Relaxed surfaces of Ca2FeAlPO3 (P4/nmm)

Miller indices refer to the conventional cell with roughly a = 3.7 Å, c = 14.7 Å. A slab's termination, or an adsorbate's site, needn't be the most stable one. Unless it was free, the lattice is the bulk crystal's, which may come from another functional.

A (201) slab (16 Al, 32 Ca, 16 Fe, 48 O and 16 P atoms), relaxed in RPBE with the first 56 atoms held:
128
Lattice="7.4969 0 0 3.7397 30.3862 0 0 0 22.4596" pbc="T T F"
Ca 0.957 1.776 9.72
Ca 4.705 1.776 9.72
O 2.831 3.276 9.906
O 6.58 3.276 9.906
O 4.701 18.469 9.906
O 8.449 18.469 9.906
Al 2.827 18.799 9.947
Al 6.575 18.799 9.947
Ca 0.957 5.186 10.144
Ca 4.705 5.186 10.144
O 2.827 20.611 10.173
O 6.575 20.611 10.173
O 0.957 7.463 10.427
O 4.705 7.463 10.427
Ca 2.827 22.888 10.456
Ca 6.575 22.888 10.456
Al 4.705 9.276 10.652
Al 8.454 9.276 10.652
O 2.831 9.605 10.693
O 6.58 9.605 10.693
O 4.701 24.798 10.693
O 8.449 24.798 10.693
Ca 6.575 26.298 10.88
Ca 10.324 26.298 10.88
P 4.705 12.734 11.082
P 8.454 12.734 11.082
Fe 2.831 13.921 11.23
Fe 6.58 13.921 11.23
Fe 4.701 29.115 11.23
Fe 8.449 29.115 11.23
P 6.575 30.302 11.377
P 10.324 30.302 11.377
Ca 4.705 16.738 11.58
Ca 8.454 16.738 11.58
O 0.961 3.045 11.766
O 4.71 3.045 11.766
Al 2.835 3.374 11.807
Al 6.584 3.374 11.807
O 2.831 18.238 11.766
O 6.58 18.238 11.766
O 2.835 5.187 12.033
O 6.584 5.187 12.033
Ca 4.705 20.148 12.004
Ca 8.454 20.148 12.004
Ca 2.835 7.463 12.316
Ca 6.584 7.463 12.316
O 4.705 22.425 12.287
O 8.454 22.425 12.287
Al 4.705 24.237 12.512
Al 8.454 24.237 12.512
O 4.71 9.374 12.553
O 8.458 9.374 12.553
O 6.58 24.567 12.553
O 10.328 24.567 12.553
Ca 2.835 10.874 12.74
Ca 6.584 10.874 12.74
P 2.782 0.391 7.605
P 6.531 0.391 7.605
Fe 4.659 29.608 7.593
Fe 8.408 29.608 7.593
O 0.955 3.642 7.957
O 4.704 3.642 7.957
Ca 4.686 17.312 7.969
Ca 8.434 17.312 7.969
O 2.822 18.801 8.005
O 6.571 18.801 8.005
Al 2.83 3.981 8.209
Al 6.578 3.981 8.209
Ca 4.702 20.618 8.531
Ca 8.45 20.618 8.53
O 2.83 5.716 8.615
O 6.578 5.716 8.614
O 6.574 24.924 8.707
O 10.322 24.923 8.707
Ca 2.831 7.878 8.836
Ca 6.579 7.878 8.836
O 4.705 9.785 8.796
O 8.453 9.785 8.796
O 4.7 22.758 8.844
O 8.449 22.758 8.843
Al 4.7 24.542 8.875
Al 8.448 24.542 8.875
Ca 2.829 11.267 9.076
Ca 6.578 11.267 9.076
P 4.687 28.096 9.237
P 8.435 28.096 9.237
P 2.782 15.437 9.32
P 6.531 15.437 9.32
Fe 6.566 29.365 9.361
Fe 10.314 29.365 9.361
Fe 4.668 14.265 9.463
Fe 8.417 14.265 9.464
Fe 6.612 28.771 12.996
Fe 10.361 28.771 12.996
Fe 4.715 13.671 13.099
Fe 8.463 13.671 13.099
P 4.75 27.599 13.14
P 8.498 27.599 13.14
P 2.845 14.94 13.223
P 6.594 14.94 13.223
Ca 0.963 1.383 13.384
Ca 4.712 1.383 13.384
Ca 0.962 4.772 13.624
Ca 4.71 4.772 13.624
Al 2.832 18.494 13.585
Al 6.58 18.494 13.585
O 2.832 20.278 13.616
O 6.58 20.278 13.616
O 2.836 2.865 13.663
O 6.585 2.865 13.663
O 0.963 6.934 13.845
O 4.711 6.934 13.845
O 4.707 18.113 13.753
O 8.455 18.113 13.753
Ca 2.83 22.418 13.929
Ca 6.579 22.418 13.929
Al 4.711 8.669 14.25
Al 8.459 8.669 14.25
O 2.837 9.008 14.503
O 6.585 9.008 14.503
O 4.71 24.235 14.455
O 8.458 24.235 14.455
Ca 6.595 25.724 14.491
Ca 10.343 25.724 14.491
P 4.759 12.258 14.855
P 8.507 12.258 14.855
Fe 2.873 13.428 14.867
Fe 6.621 13.428 14.867

A (201) slab with C added as an adsorbate (16 Al, 1 C, 32 Ca, 16 Fe, 48 O and 16 P atoms, net moment 2 μB), relaxed in RPBE with the first 68 atoms held:
129
Lattice="7.4969 0 0 3.7397 30.3862 0 0 0 22.4596" pbc="T T F"
Fe 4.659 29.608 6.343
Fe 8.408 29.608 6.343
P 2.782 0.391 6.355
P 6.531 0.391 6.355
O 0.955 3.642 6.707
O 4.704 3.642 6.707
Ca 4.686 17.312 6.719
Ca 8.434 17.312 6.719
O 2.822 18.801 6.755
O 6.571 18.801 6.755
Al 2.83 3.981 6.959
Al 6.578 3.981 6.959
Ca 4.702 20.618 7.281
Ca 8.45 20.618 7.28
O 2.83 5.716 7.365
O 6.578 5.716 7.364
O 4.705 9.785 7.546
O 8.453 9.785 7.546
O 6.574 24.924 7.457
O 10.322 24.923 7.457
Ca 2.831 7.878 7.586
Ca 6.579 7.878 7.586
O 4.7 22.758 7.594
O 8.449 22.758 7.593
Al 4.7 24.542 7.625
Al 8.448 24.542 7.625
Ca 2.829 11.267 7.826
Ca 6.578 11.267 7.826
P 4.687 28.096 7.987
P 8.435 28.096 7.987
P 2.782 15.437 8.07
P 6.531 15.437 8.07
Fe 6.566 29.365 8.111
Fe 10.314 29.365 8.111
Fe 4.668 14.265 8.213
Fe 8.417 14.265 8.214
Ca 0.957 1.776 8.47
Ca 4.705 1.776 8.47
O 2.831 3.276 8.656
O 6.58 3.276 8.656
O 4.701 18.469 8.656
O 8.449 18.469 8.656
Al 2.827 18.799 8.697
Al 6.575 18.799 8.697
Ca 0.957 5.186 8.894
Ca 4.705 5.186 8.894
O 2.827 20.611 8.923
O 6.575 20.611 8.923
O 0.957 7.463 9.177
O 4.705 7.463 9.177
Ca 2.827 22.888 9.206
Ca 6.575 22.888 9.206
Al 4.705 9.276 9.402
Al 8.454 9.276 9.402
O 2.831 9.605 9.443
O 6.58 9.605 9.443
O 4.701 24.798 9.443
O 8.449 24.798 9.443
Ca 6.575 26.298 9.63
Ca 10.324 26.298 9.63
P 4.705 12.734 9.832
P 8.454 12.734 9.832
Fe 2.831 13.921 9.98
Fe 6.58 13.921 9.98
Fe 4.701 29.115 9.98
Fe 8.449 29.115 9.98
P 6.575 30.302 10.127
P 10.324 30.302 10.127
O 0.958 2.971 10.529
O 4.708 2.964 10.53
Ca 4.703 16.7 10.458
Ca 8.452 16.699 10.457
O 2.828 18.211 10.507
O 6.577 18.21 10.507
Al 2.833 3.263 10.581
Al 6.581 3.293 10.558
O 2.837 5.078 10.828
O 6.581 5.108 10.777
Ca 4.706 20.193 10.833
Ca 8.453 20.192 10.828
Ca 2.837 7.355 11.123
Ca 6.585 7.367 11.11
O 4.715 22.486 11.108
O 8.449 22.487 11.098
O 4.713 9.394 11.318
O 8.459 9.394 11.318
Al 4.706 24.304 11.281
Al 8.457 24.309 11.279
O 6.58 24.591 11.314
O 10.331 24.569 11.31
Ca 2.845 10.829 11.655
Ca 6.594 10.832 11.656
Fe 6.612 28.736 11.691
P 4.692 27.647 11.758
P 8.51 27.579 11.799
Fe 4.715 13.643 11.872
Fe 8.464 13.642 11.873
Fe 10.318 28.94 11.917
P 2.846 14.912 11.991
P 6.595 14.912 11.991
Ca 0.906 1.317 12.218
Ca 4.76 1.319 12.223
Al 2.83 18.513 12.325
Al 6.58 18.51 12.325
O 2.834 2.767 12.445
O 6.581 2.879 12.432
Ca 0.951 4.68 12.374
Ca 4.718 4.681 12.374
O 2.83 20.304 12.366
O 6.581 20.3 12.367
O 4.705 18.142 12.514
O 8.454 18.14 12.516
O 0.96 6.881 12.577
O 4.716 6.882 12.577
Ca 2.826 22.475 12.691
Ca 6.587 22.468 12.687
Al 4.716 8.615 12.989
Al 8.46 8.615 12.989
O 8.459 24.319 13.23
O 4.709 24.351 13.226
Ca 6.595 25.778 13.245
Ca 10.333 25.801 13.234
C 10.331 29.895 13.199
O 2.839 8.938 13.266
O 6.588 8.943 13.269
P 4.766 12.255 13.662
P 8.514 12.255 13.663
Fe 2.877 13.425 13.656
Fe 6.625 13.426 13.656

A (201) slab with C added as an adsorbate (16 Al, 1 C, 32 Ca, 16 Fe, 48 O and 16 P atoms, net moment 0.6 μB), relaxed in RPBE with the first 68 atoms held:
129
Lattice="7.4969 0 0 3.7397 30.3862 0 0 0 22.4596" pbc="T T F"
Fe 4.659 29.608 6.343
Fe 8.408 29.608 6.343
P 2.782 0.391 6.355
P 6.531 0.391 6.355
O 0.955 3.642 6.707
O 4.704 3.642 6.707
Ca 4.686 17.312 6.719
Ca 8.434 17.312 6.719
O 2.822 18.801 6.755
O 6.571 18.801 6.755
Al 2.83 3.981 6.959
Al 6.578 3.981 6.959
Ca 4.702 20.618 7.281
Ca 8.45 20.618 7.28
O 2.83 5.716 7.365
O 6.578 5.716 7.364
O 4.705 9.785 7.546
O 8.453 9.785 7.546
O 6.574 24.924 7.457
O 10.322 24.923 7.457
Ca 2.831 7.878 7.586
Ca 6.579 7.878 7.586
O 4.7 22.758 7.594
O 8.449 22.758 7.593
Al 4.7 24.542 7.625
Al 8.448 24.542 7.625
Ca 2.829 11.267 7.826
Ca 6.578 11.267 7.826
P 4.687 28.096 7.987
P 8.435 28.096 7.987
P 2.782 15.437 8.07
P 6.531 15.437 8.07
Fe 6.566 29.365 8.111
Fe 10.314 29.365 8.111
Fe 4.668 14.265 8.213
Fe 8.417 14.265 8.214
Ca 0.957 1.776 8.47
Ca 4.705 1.776 8.47
O 2.831 3.276 8.656
O 6.58 3.276 8.656
O 4.701 18.469 8.656
O 8.449 18.469 8.656
Al 2.827 18.799 8.697
Al 6.575 18.799 8.697
Ca 0.957 5.186 8.894
Ca 4.705 5.186 8.894
O 2.827 20.611 8.923
O 6.575 20.611 8.923
O 0.957 7.463 9.177
O 4.705 7.463 9.177
Ca 2.827 22.888 9.206
Ca 6.575 22.888 9.206
Al 4.705 9.276 9.402
Al 8.454 9.276 9.402
O 2.831 9.605 9.443
O 6.58 9.605 9.443
O 4.701 24.798 9.443
O 8.449 24.798 9.443
Ca 6.575 26.298 9.63
Ca 10.324 26.298 9.63
P 4.705 12.734 9.832
P 8.454 12.734 9.832
Fe 2.831 13.921 9.98
Fe 6.58 13.921 9.98
Fe 4.701 29.115 9.98
Fe 8.449 29.115 9.98
P 6.575 30.302 10.127
P 10.324 30.302 10.127
O 0.961 2.977 10.518
O 4.707 2.988 10.527
Ca 4.703 16.694 10.454
Ca 8.451 16.695 10.454
O 2.828 18.214 10.508
O 6.576 18.213 10.508
Al 2.836 3.281 10.564
Al 6.581 3.275 10.566
O 2.832 5.094 10.811
O 6.586 5.089 10.816
Ca 4.704 20.181 10.831
Ca 8.453 20.186 10.832
Ca 2.836 7.363 11.119
Ca 6.587 7.361 11.12
O 4.703 22.477 11.106
O 8.454 22.488 11.118
O 4.712 9.394 11.318
O 8.46 9.393 11.318
Al 4.704 24.291 11.275
Al 8.453 24.307 11.289
O 6.572 24.58 11.312
O 10.333 24.584 11.313
P 8.46 27.46 11.616
Ca 2.845 10.833 11.655
Ca 6.594 10.832 11.655
Fe 10.224 28.869 11.85
Fe 4.715 13.643 11.873
Fe 8.464 13.643 11.873
P 4.723 27.76 11.896
Fe 6.696 28.9 11.856
P 2.846 14.914 11.99
P 6.594 14.914 11.99
Ca 0.97 1.327 12.156
Ca 4.71 1.305 12.194
Al 2.83 18.507 12.327
Al 6.579 18.507 12.326
O 2.821 2.807 12.435
O 6.598 2.798 12.437
Ca 0.961 4.68 12.374
Ca 4.709 4.682 12.371
O 2.83 20.299 12.372
O 6.58 20.299 12.371
O 4.705 18.141 12.515
O 8.453 18.14 12.516
C 8.47 29.135 12.482
O 0.964 6.882 12.581
O 4.713 6.881 12.578
Ca 2.829 22.465 12.693
Ca 6.579 22.464 12.692
Al 4.714 8.616 12.989
Al 8.462 8.617 12.991
O 4.706 24.333 13.226
O 8.453 24.36 13.23
Ca 6.551 25.797 13.235
Ca 10.36 25.801 13.239
O 2.84 8.941 13.268
O 6.588 8.941 13.268
P 4.766 12.256 13.663
P 8.514 12.255 13.663
Fe 2.877 13.427 13.655
Fe 6.625 13.426 13.655

A (201) slab with C added as an adsorbate (16 Al, 1 C, 32 Ca, 16 Fe, 48 O and 16 P atoms, net moment 1.4 μB), relaxed in RPBE with the first 68 atoms held:
129
Lattice="7.4969 0 0 3.7397 30.3862 0 0 0 22.4596" pbc="T T F"
Fe 4.659 29.608 6.343
Fe 8.408 29.608 6.343
P 2.782 0.391 6.355
P 6.531 0.391 6.355
O 0.955 3.642 6.707
O 4.704 3.642 6.707
Ca 4.686 17.312 6.719
Ca 8.434 17.312 6.719
O 2.822 18.801 6.755
O 6.571 18.801 6.755
Al 2.83 3.981 6.959
Al 6.578 3.981 6.959
Ca 4.702 20.618 7.281
Ca 8.45 20.618 7.28
O 2.83 5.716 7.365
O 6.578 5.716 7.364
O 4.705 9.785 7.546
O 8.453 9.785 7.546
O 6.574 24.924 7.457
O 10.322 24.923 7.457
Ca 2.831 7.878 7.586
Ca 6.579 7.878 7.586
O 4.7 22.758 7.594
O 8.449 22.758 7.593
Al 4.7 24.542 7.625
Al 8.448 24.542 7.625
Ca 2.829 11.267 7.826
Ca 6.578 11.267 7.826
P 4.687 28.096 7.987
P 8.435 28.096 7.987
P 2.782 15.437 8.07
P 6.531 15.437 8.07
Fe 6.566 29.365 8.111
Fe 10.314 29.365 8.111
Fe 4.668 14.265 8.213
Fe 8.417 14.265 8.214
Ca 0.957 1.776 8.47
Ca 4.705 1.776 8.47
O 2.831 3.276 8.656
O 6.58 3.276 8.656
O 4.701 18.469 8.656
O 8.449 18.469 8.656
Al 2.827 18.799 8.697
Al 6.575 18.799 8.697
Ca 0.957 5.186 8.894
Ca 4.705 5.186 8.894
O 2.827 20.611 8.923
O 6.575 20.611 8.923
O 0.957 7.463 9.177
O 4.705 7.463 9.177
Ca 2.827 22.888 9.206
Ca 6.575 22.888 9.206
Al 4.705 9.276 9.402
Al 8.454 9.276 9.402
O 2.831 9.605 9.443
O 6.58 9.605 9.443
O 4.701 24.798 9.443
O 8.449 24.798 9.443
Ca 6.575 26.298 9.63
Ca 10.324 26.298 9.63
P 4.705 12.734 9.832
P 8.454 12.734 9.832
Fe 2.831 13.921 9.98
Fe 6.58 13.921 9.98
Fe 4.701 29.115 9.98
Fe 8.449 29.115 9.98
P 6.575 30.302 10.127
P 10.324 30.302 10.127
Ca 4.707 16.703 10.449
Ca 8.449 16.717 10.441
O 0.96 2.983 10.524
O 4.708 2.98 10.525
O 2.83 18.204 10.5
O 6.576 18.205 10.501
Al 2.835 3.278 10.565
Al 6.582 3.278 10.565
O 2.839 5.09 10.822
O 6.581 5.089 10.823
Ca 4.707 20.19 10.829
Ca 8.454 20.192 10.832
Ca 2.838 7.369 11.123
Ca 6.587 7.367 11.124
O 4.711 22.476 11.09
O 8.457 22.476 11.091
O 4.712 9.407 11.313
O 8.463 9.384 11.31
Al 4.71 24.293 11.279
Al 8.458 24.293 11.279
O 6.584 24.567 11.312
O 10.333 24.566 11.312
Ca 2.818 10.843 11.643
Ca 6.63 10.84 11.629
Fe 6.613 28.765 11.741
Fe 10.361 28.765 11.741
Fe 4.725 13.632 11.889
Fe 8.477 13.695 11.872
P 2.815 14.924 11.943
P 4.751 27.591 11.864
P 8.5 27.591 11.863
P 6.631 14.921 11.984
Ca 0.962 1.311 12.152
Ca 4.71 1.313 12.154
Al 2.832 18.505 12.32
Al 6.579 18.502 12.322
O 2.835 2.785 12.43
O 6.584 2.785 12.43
Ca 0.962 4.683 12.375
Ca 4.71 4.693 12.372
O 2.833 20.293 12.362
O 6.58 20.291 12.365
O 4.704 18.13 12.501
O 8.456 18.133 12.502
O 0.966 6.879 12.579
O 4.714 6.894 12.577
Ca 2.834 22.462 12.691
Ca 6.581 22.46 12.691
Al 4.715 8.635 12.986
Al 8.463 8.616 12.992
O 4.715 24.293 13.229
O 8.463 24.294 13.229
O 2.834 8.944 13.262
O 6.597 8.943 13.261
Ca 6.598 25.754 13.255
Ca 10.346 25.754 13.255
P 4.784 11.972 13.634
P 8.506 12.329 13.622
Fe 6.538 13.448 13.649
Fe 2.994 13.477 13.641
C 4.77 13.703 14.187

A (201) slab with O added as an adsorbate (16 Al, 32 Ca, 16 Fe, 49 O and 16 P atoms, net moment 1.8 μB), relaxed in RPBE with the first 68 atoms held:
129
Lattice="7.4969 0 0 3.7397 30.3862 0 0 0 22.4596" pbc="T T F"
Fe 4.659 29.608 6.343
Fe 8.408 29.608 6.343
P 2.782 0.391 6.355
P 6.531 0.391 6.355
O 0.955 3.642 6.707
O 4.704 3.642 6.707
Ca 4.686 17.312 6.719
Ca 8.434 17.312 6.719
O 2.822 18.801 6.755
O 6.571 18.801 6.755
Al 2.83 3.981 6.959
Al 6.578 3.981 6.959
Ca 4.702 20.618 7.281
Ca 8.45 20.618 7.28
O 2.83 5.716 7.365
O 6.578 5.716 7.364
O 4.705 9.785 7.546
O 8.453 9.785 7.546
O 6.574 24.924 7.457
O 10.322 24.923 7.457
Ca 2.831 7.878 7.586
Ca 6.579 7.878 7.586
O 4.7 22.758 7.594
O 8.449 22.758 7.593
Al 4.7 24.542 7.625
Al 8.448 24.542 7.625
Ca 2.829 11.267 7.826
Ca 6.578 11.267 7.826
P 4.687 28.096 7.987
P 8.435 28.096 7.987
P 2.782 15.437 8.07
P 6.531 15.437 8.07
Fe 6.566 29.365 8.111
Fe 10.314 29.365 8.111
Fe 4.668 14.265 8.213
Fe 8.417 14.265 8.214
Ca 0.957 1.776 8.47
Ca 4.705 1.776 8.47
O 2.831 3.276 8.656
O 6.58 3.276 8.656
O 4.701 18.469 8.656
O 8.449 18.469 8.656
Al 2.827 18.799 8.697
Al 6.575 18.799 8.697
Ca 0.957 5.186 8.894
Ca 4.705 5.186 8.894
O 2.827 20.611 8.923
O 6.575 20.611 8.923
O 0.957 7.463 9.177
O 4.705 7.463 9.177
Ca 2.827 22.888 9.206
Ca 6.575 22.888 9.206
Al 4.705 9.276 9.402
Al 8.454 9.276 9.402
O 2.831 9.605 9.443
O 6.58 9.605 9.443
O 4.701 24.798 9.443
O 8.449 24.798 9.443
Ca 6.575 26.298 9.63
Ca 10.324 26.298 9.63
P 4.705 12.734 9.832
P 8.454 12.734 9.832
Fe 2.831 13.921 9.98
Fe 6.58 13.921 9.98
Fe 4.701 29.115 9.98
Fe 8.449 29.115 9.98
P 6.575 30.302 10.127
P 10.324 30.302 10.127
O 0.953 2.953 10.542
O 4.716 2.951 10.542
Ca 4.703 16.706 10.457
Ca 8.451 16.706 10.457
O 2.828 18.209 10.506
O 6.577 18.21 10.506
Al 2.835 3.255 10.608
Al 6.582 3.327 10.561
O 6.584 5.142 10.713
O 2.836 5.082 10.806
Ca 4.705 20.197 10.831
Ca 8.452 20.197 10.832
Ca 2.837 7.333 11.118
Ca 6.584 7.355 11.1
O 4.711 22.485 11.103
O 8.45 22.483 11.107
O 4.713 9.41 11.318
O 8.458 9.41 11.318
Al 4.705 24.309 11.276
Al 8.455 24.303 11.277
O 6.581 24.579 11.309
O 10.328 24.563 11.308
Ca 2.844 10.817 11.658
Ca 6.592 10.821 11.659
Fe 6.585 28.701 11.673
P 4.679 27.618 11.79
P 8.521 27.652 11.796
Fe 4.715 13.651 11.869
Fe 8.464 13.653 11.87
P 2.846 14.92 11.988
P 6.594 14.92 11.988
Fe 10.341 29.031 12.04
Ca 0.821 1.33 12.348
Ca 4.856 1.32 12.341
Al 2.831 18.514 12.324
Al 6.579 18.515 12.325
Ca 0.958 4.67 12.385
Ca 4.711 4.668 12.387
O 2.831 20.303 12.364
O 6.579 20.303 12.367
O 2.836 2.833 12.482
O 6.583 3.025 12.454
O 4.705 18.142 12.513
O 8.453 18.142 12.513
O 0.961 6.888 12.57
O 4.715 6.887 12.57
Ca 2.835 22.476 12.686
Ca 6.575 22.477 12.688
Al 4.715 8.613 12.984
Al 8.46 8.613 12.984
O 6.595 0.052 13.193
O 4.71 24.334 13.224
O 8.455 24.353 13.22
Ca 6.582 25.798 13.232
Ca 10.338 25.79 13.239
O 2.839 8.952 13.266
O 6.588 8.957 13.27
P 4.764 12.277 13.664
P 8.513 12.278 13.664
Fe 2.876 13.442 13.658
Fe 6.624 13.442 13.658

A (201) slab with O added as an adsorbate (16 Al, 32 Ca, 16 Fe, 49 O and 16 P atoms), relaxed in RPBE with the first 68 atoms held:
129
Lattice="7.4969 0 0 3.7397 30.3862 0 0 0 22.4596" pbc="T T F"
Fe 4.659 29.608 6.343
Fe 8.408 29.608 6.343
P 2.782 0.391 6.355
P 6.531 0.391 6.355
O 0.955 3.642 6.707
O 4.704 3.642 6.707
Ca 4.686 17.312 6.719
Ca 8.434 17.312 6.719
O 2.822 18.801 6.755
O 6.571 18.801 6.755
Al 2.83 3.981 6.959
Al 6.578 3.981 6.959
Ca 4.702 20.618 7.281
Ca 8.45 20.618 7.28
O 2.83 5.716 7.365
O 6.578 5.716 7.364
O 4.705 9.785 7.546
O 8.453 9.785 7.546
O 6.574 24.924 7.457
O 10.322 24.923 7.457
Ca 2.831 7.878 7.586
Ca 6.579 7.878 7.586
O 4.7 22.758 7.594
O 8.449 22.758 7.593
Al 4.7 24.542 7.625
Al 8.448 24.542 7.625
Ca 2.829 11.267 7.826
Ca 6.578 11.267 7.826
P 4.687 28.096 7.987
P 8.435 28.096 7.987
P 2.782 15.437 8.07
P 6.531 15.437 8.07
Fe 6.566 29.365 8.111
Fe 10.314 29.365 8.111
Fe 4.668 14.265 8.213
Fe 8.417 14.265 8.214
Ca 0.957 1.776 8.47
Ca 4.705 1.776 8.47
O 2.831 3.276 8.656
O 6.58 3.276 8.656
O 4.701 18.469 8.656
O 8.449 18.469 8.656
Al 2.827 18.799 8.697
Al 6.575 18.799 8.697
Ca 0.957 5.186 8.894
Ca 4.705 5.186 8.894
O 2.827 20.611 8.923
O 6.575 20.611 8.923
O 0.957 7.463 9.177
O 4.705 7.463 9.177
Ca 2.827 22.888 9.206
Ca 6.575 22.888 9.206
Al 4.705 9.276 9.402
Al 8.454 9.276 9.402
O 2.831 9.605 9.443
O 6.58 9.605 9.443
O 4.701 24.798 9.443
O 8.449 24.798 9.443
Ca 6.575 26.298 9.63
Ca 10.324 26.298 9.63
P 4.705 12.734 9.832
P 8.454 12.734 9.832
Fe 2.831 13.921 9.98
Fe 6.58 13.921 9.98
Fe 4.701 29.115 9.98
Fe 8.449 29.115 9.98
P 6.575 30.302 10.127
P 10.324 30.302 10.127
O 0.959 2.979 10.525
O 4.708 2.979 10.525
Ca 4.712 16.742 10.519
Ca 8.448 16.748 10.516
O 2.83 18.192 10.482
O 6.578 18.268 10.478
Al 2.834 3.273 10.563
Al 6.582 3.273 10.563
O 2.835 5.086 10.817
O 6.582 5.087 10.817
Ca 4.747 20.161 10.857
Ca 8.415 20.162 10.858
Ca 2.835 7.352 11.12
Ca 6.582 7.353 11.119
O 4.754 22.475 11.104
O 8.413 22.475 11.106
O 4.709 9.387 11.317
O 8.457 9.387 11.317
Al 4.723 24.287 11.285
Al 8.445 24.287 11.285
O 6.584 24.601 11.317
O 10.333 24.553 11.304
Ca 2.838 10.813 11.643
Ca 6.587 10.822 11.645
Fe 6.611 28.778 11.749
Fe 10.36 28.78 11.75
Fe 4.713 13.592 11.886
Fe 8.471 13.605 11.879
P 4.749 27.612 11.866
P 8.5 27.613 11.865
P 6.596 14.749 12.031
P 2.843 14.858 12
Ca 0.962 1.302 12.151
Ca 4.711 1.302 12.152
O 6.587 16.34 12.258
Al 6.581 18.341 12.338
Al 2.833 18.566 12.311
O 2.834 20.353 12.319
O 2.835 2.79 12.432
O 6.583 2.791 12.432
Ca 0.959 4.669 12.375
Ca 4.708 4.671 12.375
O 6.581 20.191 12.43
O 4.622 18.179 12.498
O 8.54 18.182 12.498
O 0.961 6.873 12.578
O 4.709 6.875 12.58
Ca 6.581 22.373 12.686
Ca 2.834 22.474 12.685
Al 4.71 8.609 12.99
Al 8.457 8.606 12.989
O 4.707 24.316 13.232
O 8.47 24.319 13.232
Ca 10.344 25.753 13.249
O 2.834 8.934 13.266
O 6.585 8.933 13.266
Ca 6.595 25.736 13.268
P 4.711 12.214 13.671
P 8.493 12.232 13.654
Fe 6.591 13.334 13.723
Fe 2.85 13.396 13.672

A (201) slab with O added as an adsorbate (16 Al, 32 Ca, 16 Fe, 49 O and 16 P atoms, net moment 0.4 μB), relaxed in RPBE with the first 68 atoms held:
129
Lattice="7.4969 0 0 3.7397 30.3862 0 0 0 22.4596" pbc="T T F"
Fe 4.659 29.608 6.343
Fe 8.408 29.608 6.343
P 2.782 0.391 6.355
P 6.531 0.391 6.355
O 0.955 3.642 6.707
O 4.704 3.642 6.707
Ca 4.686 17.312 6.719
Ca 8.434 17.312 6.719
O 2.822 18.801 6.755
O 6.571 18.801 6.755
Al 2.83 3.981 6.959
Al 6.578 3.981 6.959
Ca 4.702 20.618 7.281
Ca 8.45 20.618 7.28
O 2.83 5.716 7.365
O 6.578 5.716 7.364
O 4.705 9.785 7.546
O 8.453 9.785 7.546
O 6.574 24.924 7.457
O 10.322 24.923 7.457
Ca 2.831 7.878 7.586
Ca 6.579 7.878 7.586
O 4.7 22.758 7.594
O 8.449 22.758 7.593
Al 4.7 24.542 7.625
Al 8.448 24.542 7.625
Ca 2.829 11.267 7.826
Ca 6.578 11.267 7.826
P 4.687 28.096 7.987
P 8.435 28.096 7.987
P 2.782 15.437 8.07
P 6.531 15.437 8.07
Fe 6.566 29.365 8.111
Fe 10.314 29.365 8.111
Fe 4.668 14.265 8.213
Fe 8.417 14.265 8.214
Ca 0.957 1.776 8.47
Ca 4.705 1.776 8.47
O 2.831 3.276 8.656
O 6.58 3.276 8.656
O 4.701 18.469 8.656
O 8.449 18.469 8.656
Al 2.827 18.799 8.697
Al 6.575 18.799 8.697
Ca 0.957 5.186 8.894
Ca 4.705 5.186 8.894
O 2.827 20.611 8.923
O 6.575 20.611 8.923
O 0.957 7.463 9.177
O 4.705 7.463 9.177
Ca 2.827 22.888 9.206
Ca 6.575 22.888 9.206
Al 4.705 9.276 9.402
Al 8.454 9.276 9.402
O 2.831 9.605 9.443
O 6.58 9.605 9.443
O 4.701 24.798 9.443
O 8.449 24.798 9.443
Ca 6.575 26.298 9.63
Ca 10.324 26.298 9.63
P 4.705 12.734 9.832
P 8.454 12.734 9.832
Fe 2.831 13.921 9.98
Fe 6.58 13.921 9.98
Fe 4.701 29.115 9.98
Fe 8.449 29.115 9.98
P 6.575 30.302 10.127
P 10.324 30.302 10.127
O 0.96 2.966 10.524
O 4.707 2.958 10.531
Ca 4.703 16.715 10.466
Ca 8.451 16.709 10.468
O 2.826 18.209 10.509
O 6.578 18.208 10.509
Al 2.837 3.261 10.571
Al 6.578 3.26 10.569
O 2.837 5.074 10.827
O 6.581 5.075 10.823
Ca 4.703 20.23 10.839
Ca 8.454 20.194 10.82
O 8.458 22.451 11.007
Ca 2.838 7.351 11.123
Ca 6.584 7.351 11.122
O 4.701 22.528 11.114
O 4.712 9.385 11.319
O 8.46 9.387 11.319
Al 8.454 24.231 11.263
Al 4.705 24.358 11.316
O 6.608 24.632 11.327
O 10.299 24.646 11.329
Ca 2.845 10.824 11.658
Ca 6.593 10.824 11.658
P 4.75 27.625 11.727
Fe 6.672 28.743 11.697
Fe 10.334 28.785 11.757
Fe 4.715 13.64 11.873
Fe 8.464 13.639 11.873
P 2.846 14.907 11.993
P 6.594 14.907 11.993
Ca 0.956 1.295 12.153
Ca 4.712 1.252 12.181
Al 2.831 18.531 12.326
Al 6.577 18.531 12.324
O 2.829 2.764 12.435
O 6.587 2.771 12.434
Ca 0.959 4.666 12.376
Ca 4.71 4.66 12.379
O 2.833 20.318 12.363
O 6.576 20.319 12.36
O 4.705 18.151 12.515
O 8.453 18.151 12.517
O 0.963 6.87 12.576
O 4.713 6.868 12.578
Ca 2.833 22.501 12.709
Ca 6.575 22.5 12.707
P 8.495 28.27 12.777
Al 4.714 8.603 12.991
Al 8.462 8.605 12.99
O 8.455 24.179 13.174
O 4.707 24.351 13.243
O 2.84 8.928 13.267
O 6.588 8.928 13.268
Ca 10.261 25.825 13.349
Ca 6.666 25.812 13.354
P 4.765 12.249 13.661
P 8.514 12.249 13.661
Fe 2.877 13.42 13.657
Fe 6.625 13.42 13.657
O 8.458 27.148 14.01
